Relaxed surfaces of PtHf7Ba8O24 (P-3m1)

Miller indices refer to the conventional cell with roughly a = 5.9 Å, c = 19.6 Å. A slab's termination, or an adsorbate's site, needn't be the most stable one. Unless it was free, the lattice is the bulk crystal's, which may come from another functional.

A (10-12) slab (24 Ba, 21 Hf, 72 O and 3 Pt atoms), relaxed in r2SCAN:
120
Lattice="5.9162 0 0 0 22.0956 0 0 0 29.024" pbc="T T F"
O 2.958 5.688 7.964
Ba 0 5.883 8.077
O 0 3.104 8.342
Ba 2.958 3.123 8.439
O 2.958 0.297 8.693
O 1.374 16.495 8.68
O 4.542 16.495 8.68
Ba 0 0.313 8.796
Hf 0 14.851 8.77
O 1.487 13.523 8.935
O 4.43 13.523 8.935
Ba 2.958 18.703 9.006
O 0 19.189 9.126
Hf 2.958 12.135 9.339
O 1.492 10.686 9.542
O 4.424 10.686 9.542
O 1.385 7.73 9.629
O 4.531 7.73 9.629
Hf 2.958 6.374 9.814
Hf 0 9.308 9.756
Pt 0 17.309 9.902
O 1.471 4.855 10.234
O 4.445 4.855 10.234
Hf 0 3.388 10.367
O 1.463 1.9 10.576
O 4.454 1.9 10.576
Hf 2.958 0.434 10.686
O 0 15.379 10.704
Ba 2.958 15.571 10.914
O 1.462 21.096 10.979
O 4.454 21.096 10.979
O 2.958 12.549 11.238
O 1.41 18.084 11.197
O 4.507 18.084 11.197
Hf 0 19.716 11.175
Ba 0 12.576 11.366
Ba 2.958 9.386 11.633
O 0 9.38 11.691
Ba 0 6.521 12.042
O 2.958 6.698 12.021
Ba 2.958 3.683 12.428
O 0 3.599 12.471
O 2.958 0.738 12.834
Ba 0 0.8 12.848
Ba 2.958 19.764 13.088
O 1.571 14.213 13.221
O 4.345 14.213 13.221
O 0 19.763 13.229
Hf 2.958 12.557 13.304
O 1.472 11.207 13.427
O 4.444 11.207 13.427
Ba 0 16.581 13.389
O 2.958 16.841 13.693
Hf 0 9.754 13.797
O 1.477 8.347 13.992
O 4.439 8.347 13.992
Hf 2.958 6.861 14.135
O 1.478 5.389 14.275
O 4.439 5.389 14.275
Hf 0 3.919 14.512
Pt 2.958 14.967 14.512
O 1.478 2.449 14.749
O 4.439 2.449 14.749
Hf 2.958 0.978 14.889
O 1.477 21.588 15.032
O 4.439 21.588 15.032
Hf 0 20.18 15.227
O 2.958 13.093 15.331
Ba 0 13.353 15.635
O 1.472 18.727 15.597
O 4.444 18.727 15.597
Hf 2.958 17.378 15.72
O 0 10.172 15.795
O 1.571 15.721 15.803
O 4.345 15.721 15.803
Ba 2.958 10.17 15.936
Ba 0 7.038 16.176
O 2.958 7.101 16.19
O 0 4.239 16.553
Ba 2.958 4.155 16.596
O 2.958 1.141 17.003
Ba 0 1.318 16.982
O 0 20.554 17.333
Ba 2.958 20.548 17.391
Ba 0 17.358 17.658
Hf 0 10.218 17.849
O 1.41 11.85 17.827
O 4.507 11.85 17.827
O 2.958 17.385 17.786
O 1.462 8.838 18.045
O 4.454 8.838 18.045
Ba 2.958 14.363 18.11
Hf 2.958 7.405 18.338
O 0 14.555 18.32
O 1.463 5.938 18.448
O 4.454 5.938 18.448
Hf 0 4.451 18.657
O 1.471 2.984 18.79
O 4.445 2.984 18.79
Pt 0 12.625 19.122
Hf 2.958 1.464 19.21
Hf 0 20.626 19.268
O 1.385 0.109 19.395
O 4.531 0.109 19.395
O 1.492 19.248 19.482
O 4.424 19.248 19.482
Hf 2.958 17.799 19.685
O 0 10.745 19.898
Ba 2.958 11.231 20.018
O 1.487 16.411 20.089
O 4.43 16.411 20.089
Ba 0 7.526 20.228
O 2.958 7.542 20.331
O 1.374 13.439 20.344
O 4.542 13.439 20.344
Hf 0 15.083 20.254
Ba 2.958 4.716 20.585
O 0 4.735 20.682
Ba 0 1.956 20.947
O 2.958 2.151 21.06

A (10-11) slab (24 Ba, 21 Hf, 72 O and 3 Pt atoms), relaxed in r2SCAN with the first 51 atoms held:
120
Lattice="5.9162 0 0 2.9581 20.2351 0 0 0 30.6699" pbc="T T F"
O 2.958 14.413 12.2
Hf 2.958 8.172 12.337
Ba 5.916 14.678 12.274
Ba 5.916 1.665 12.399
O 2.958 1.93 12.474
O 1.48 6.787 12.857
O 4.436 6.787 12.857
Ba 2.958 11.609 13.237
O 5.916 11.664 13.255
Hf 5.916 5.383 13.372
Ba 5.916 18.987 13.402
O 2.958 19.272 13.592
O 4.341 16.616 13.722
O 7.492 16.616 13.722
O 1.483 4.029 13.903
O 4.433 4.029 13.903
Hf 2.958 15.013 14.127
O 2.958 8.908 14.294
Ba 5.916 8.887 14.289
Hf 2.958 2.663 14.426
O 4.442 13.763 14.686
O 7.391 13.763 14.686
Pt 2.958 17.641 14.815
O 1.483 1.283 14.945
O 4.433 1.283 14.945
Hf 5.916 12.382 15.204
O 5.916 6.138 15.336
Ba 2.958 6.159 15.341
Hf 5.916 0.033 15.503
O 4.441 11.017 15.727
O 7.392 11.017 15.727
O 4.341 18.665 15.909
O 7.492 18.665 15.909
O 2.958 16.009 16.039
Ba 5.916 16.294 16.228
Hf 2.958 9.663 16.258
O 2.958 3.382 16.375
Ba 5.916 3.436 16.394
O 1.478 8.259 16.774
O 4.438 8.259 16.774
O 5.916 13.116 17.157
Ba 2.958 13.381 17.231
Hf 5.916 6.874 17.293
Ba 2.958 0.368 17.356
O 5.916 0.632 17.43
O 1.478 5.489 17.813
O 4.438 5.489 17.813
Ba 5.916 10.312 18.193
O 2.958 10.366 18.212
Hf 2.958 4.086 18.329
Ba 2.958 17.689 18.359
O 2.871 8.113 7.634
O 3.122 12.639 8.423
Ba 5.841 12.734 8.449
Hf 2.981 6.505 8.588
O 2.968 0.297 8.692
Ba 2.987 20.018 8.66
O 4.636 5.458 8.812
O 1.44 5.33 8.914
O 4.551 17.892 8.885
O 7.343 17.887 8.89
Ba 2.94 10.169 9.192
Hf 5.934 16.359 9.297
O 5.875 10.256 9.38
Hf 5.911 4.066 9.588
O 7.306 14.922 9.563
O 4.508 15.002 9.658
Pt 5.946 18.95 9.901
O 1.356 2.591 9.994
O 4.418 2.724 9.991
Hf 2.963 13.645 10.114
Ba 5.924 7.662 10.333
Hf 2.947 1.417 10.436
O 2.992 7.337 10.385
O 7.413 12.304 10.797
O 4.485 12.376 10.863
O 4.54 20.008 10.944
O 7.332 20.058 10.926
O 5.961 17.211 11.103
Hf 5.915 10.981 11.284
Ba 2.981 17.462 11.301
O 5.914 4.743 11.404
Ba 2.952 4.694 11.542
O 1.475 9.492 11.798
O 4.441 9.504 11.815
O 5.889 17.851 18.578
O 7.299 15.29 18.749
O 4.49 15.265 18.766
O 1.458 2.8 18.909
O 4.448 2.783 18.873
Hf 5.914 13.698 19.071
Ba 2.958 7.711 19.166
O 5.913 7.652 19.254
Hf 5.904 1.335 19.423
O 4.495 12.349 19.564
O 7.4 12.434 19.607
O 7.428 20.111 19.75
Pt 5.896 16.298 19.864
O 4.434 20.192 19.866
Ba 5.923 4.674 20.325
O 3.002 4.948 20.283
Hf 2.945 11.132 20.337
Hf 5.913 18.958 20.534
O 4.459 9.716 20.805
O 7.288 9.805 20.847
O 4.487 17.388 20.88
O 7.331 17.361 20.853
Ba 2.94 14.924 21.002
Hf 5.911 8.302 21.099
O 5.893 14.554 21.054
O 5.83 1.944 21.329
Ba 2.974 2.131 21.58
O 1.41 6.956 21.721
O 4.604 6.903 21.825
Ba 5.802 12.043 21.968
O 3.117 12.228 21.959
Hf 2.975 5.816 22.057
Ba 2.878 19.433 22.098
O 6.116 19.824 22.281
O 2.894 4.225 23.051

A (10-13) slab (24 Ba, 21 Hf, 72 O and 3 Pt atoms), relaxed in r2SCAN with the first 45 atoms held:
120
Lattice="5.9162 0 0 2.9581 24.8892 0 0 0 27.8894" pbc="T T F"
O 4.534 22.23 11.93
O 7.299 22.23 11.93
O 1.475 0.341 12.182
O 4.442 0.341 12.182
Hf 5.916 23.861 12.196
Hf 5.916 1.814 12.256
O 1.475 3.275 12.32
O 4.441 3.275 12.32
Hf 2.958 4.728 12.373
O 1.478 6.221 12.459
O 4.438 6.221 12.459
Hf 5.916 7.698 12.534
O 1.478 9.176 12.608
O 4.438 9.176 12.608
Hf 2.958 10.669 12.694
O 1.475 12.122 12.747
O 4.441 12.122 12.747
Hf 5.916 13.583 12.811
O 4.442 15.056 12.885
O 7.391 15.056 12.885
Hf 2.958 16.425 12.871
O 4.341 18.056 13.137
O 7.492 18.056 13.137
Ba 5.916 20.358 13.788
Ba 2.958 23.43 14.029
O 2.958 20.544 14.076
O 5.916 23.643 14.203
O 5.916 1.697 14.33
Ba 2.958 1.739 14.369
O 2.958 4.638 14.475
Ba 5.916 4.656 14.488
Pt 2.958 18.561 14.548
Ba 2.958 7.576 14.609
O 5.916 7.594 14.622
Ba 5.916 10.493 14.728
O 2.958 10.536 14.767
O 5.916 13.478 14.894
O 2.958 16.577 15.021
Ba 2.958 13.691 15.068
Ba 5.916 16.763 15.309
O 4.341 19.065 15.96
O 7.492 19.065 15.96
Hf 2.958 20.697 16.226
O 4.442 22.066 16.212
O 7.391 22.066 16.212
O 5.916 0.442 7.753
O 1.602 3.427 8.13
O 4.311 3.425 8.131
Hf 5.915 2.275 8.186
Hf 2.958 4.999 8.334
O 1.46 6.399 8.354
O 4.455 6.398 8.353
Hf 5.916 7.911 8.47
O 1.483 9.349 8.487
O 4.433 9.349 8.486
Hf 2.958 10.846 8.609
O 1.477 12.3 8.642
O 4.438 12.3 8.642
Hf 5.916 13.808 8.767
O 4.433 15.239 8.792
O 7.398 15.239 8.792
O 4.437 18.142 8.847
O 7.394 18.142 8.847
Hf 2.958 16.717 8.893
Hf 5.916 19.521 8.915
O 4.558 21.138 9.107
O 7.274 21.137 9.106
Ba 2.958 23.341 9.363
Ba 2.958 1.737 10.107
O 5.916 23.726 10.06
O 5.916 2.047 10.152
O 2.958 4.838 10.284
Ba 5.916 4.909 10.321
Ba 2.958 7.838 10.385
O 5.916 7.797 10.428
Ba 5.917 10.76 10.503
Pt 5.916 21.733 10.483
O 2.959 10.732 10.567
Ba 2.958 13.658 10.613
O 5.916 13.697 10.722
O 2.958 16.629 10.851
Ba 5.915 16.764 10.902
O 5.916 19.682 10.908
Ba 2.958 20.01 11.153
O 4.454 0.102 16.347
Hf 5.916 23.52 16.328
O 1.504 0.141 16.364
Hf 5.913 1.552 16.442
O 4.411 3.043 16.507
O 1.442 3.105 16.5
Hf 2.957 4.531 16.63
O 4.488 5.969 16.675
O 1.525 6.075 16.661
Hf 5.905 7.488 16.757
O 4.353 8.896 16.789
O 1.388 9.061 16.757
Hf 2.944 10.456 16.913
O 1.593 12.072 16.985
Hf 5.83 13.396 16.971
O 4.228 14.64 16.968
O 4.575 11.785 17.055
O 7.169 15.085 17.365
Ba 3.018 17.119 17.682
Ba 6.004 20.149 17.925
O 2.879 20.55 18.204
Ba 2.93 23.443 18.286
Ba 2.955 1.44 18.381
O 6.276 17.448 18.368
O 5.951 23.544 18.35
O 5.915 1.513 18.487
Ba 5.918 4.355 18.517
O 2.938 4.443 18.645
Ba 2.941 7.401 18.674
O 5.948 7.497 18.786
Ba 5.951 10.231 18.829
O 2.866 10.241 18.922
Pt 5.916 15.661 18.858
Ba 2.938 13.433 18.987
O 5.957 13.573 19.068
O 4.374 15.616 19.835

A (10-10) slab (16 Ba, 14 Hf, 48 O and 2 Pt atoms), relaxed in r2SCAN with the first 32 atoms held:
80
Lattice="5.9162 0 0 0 19.5757 0 0 0 26.0515" pbc="T T F"
O 1.575 1.268 11.262
O 4.341 1.268 11.262
O 1.48 8.58 11.318
O 4.436 8.58 11.318
O 1.475 15.792 11.32
O 4.442 15.792 11.32
O 2.958 18.307 12.061
Ba 0 3.509 12.172
O 2.958 3.784 12.177
Hf 0 7.352 12.172
Ba 0 10.974 12.172
O 2.958 10.996 12.171
Hf 0 14.588 12.172
Ba 0 18.631 12.172
O 1.483 6.177 13.028
O 4.433 6.177 13.028
O 1.475 13.399 13.024
O 4.441 13.399 13.024
Ba 2.958 0.944 13.88
Hf 2.958 4.988 13.88
O 0 8.58 13.881
Ba 2.958 8.602 13.88
Hf 2.958 12.224 13.88
O 0 15.792 13.875
Ba 2.958 16.066 13.88
O 0 1.268 13.991
O 1.483 3.784 14.731
O 4.433 3.784 14.731
O 1.478 10.996 14.734
O 4.438 10.996 14.734
O 1.383 18.307 14.789
O 4.534 18.307 14.789
O 5.818 6.147 7.547
O 5.915 13.477 7.612
Ba 5.764 8.398 8.571
Ba 0.059 15.739 8.65
O 2.886 1.276 8.895
Hf 0.066 4.897 8.935
O 3.053 8.347 8.941
Hf 5.906 12.136 8.933
O 2.897 15.529 8.894
Ba 5.891 0.747 8.991
O 1.741 4.026 9.465
O 1.496 10.979 9.452
O 4.37 11.027 9.465
O 4.617 3.633 9.575
O 1.522 18.299 9.72
O 4.371 18.303 9.703
Hf 2.941 9.719 10.323
Hf 2.962 16.827 10.338
Hf 2.99 2.687 10.371
O 5.901 6.187 10.406
Ba 2.968 6.309 10.529
O 0.009 13.363 10.462
Ba 2.957 13.42 10.491
Pt 2.944 19.555 10.466
Ba 5.907 13.267 15.523
Pt 0.014 0.021 15.585
Ba 0.001 6.156 15.56
O 2.949 6.213 15.589
O 2.974 13.389 15.646
Hf 5.913 2.749 15.714
Hf 0.018 9.856 15.729
Hf 5.884 16.888 15.681
O 1.436 1.277 16.331
O 4.503 1.273 16.349
O 4.257 15.942 16.477
O 4.505 8.549 16.587
O 1.462 8.597 16.599
O 1.217 15.55 16.586
Hf 2.968 7.44 17.119
O 5.821 11.228 17.11
Hf 2.892 14.679 17.116
Ba 2.983 18.829 17.06
O 0.061 4.047 17.157
O 0.073 18.3 17.157
Ba 2.899 3.837 17.402
Ba 3.11 11.177 17.481
O 2.959 6.098 18.439
O 3.056 13.428 18.504
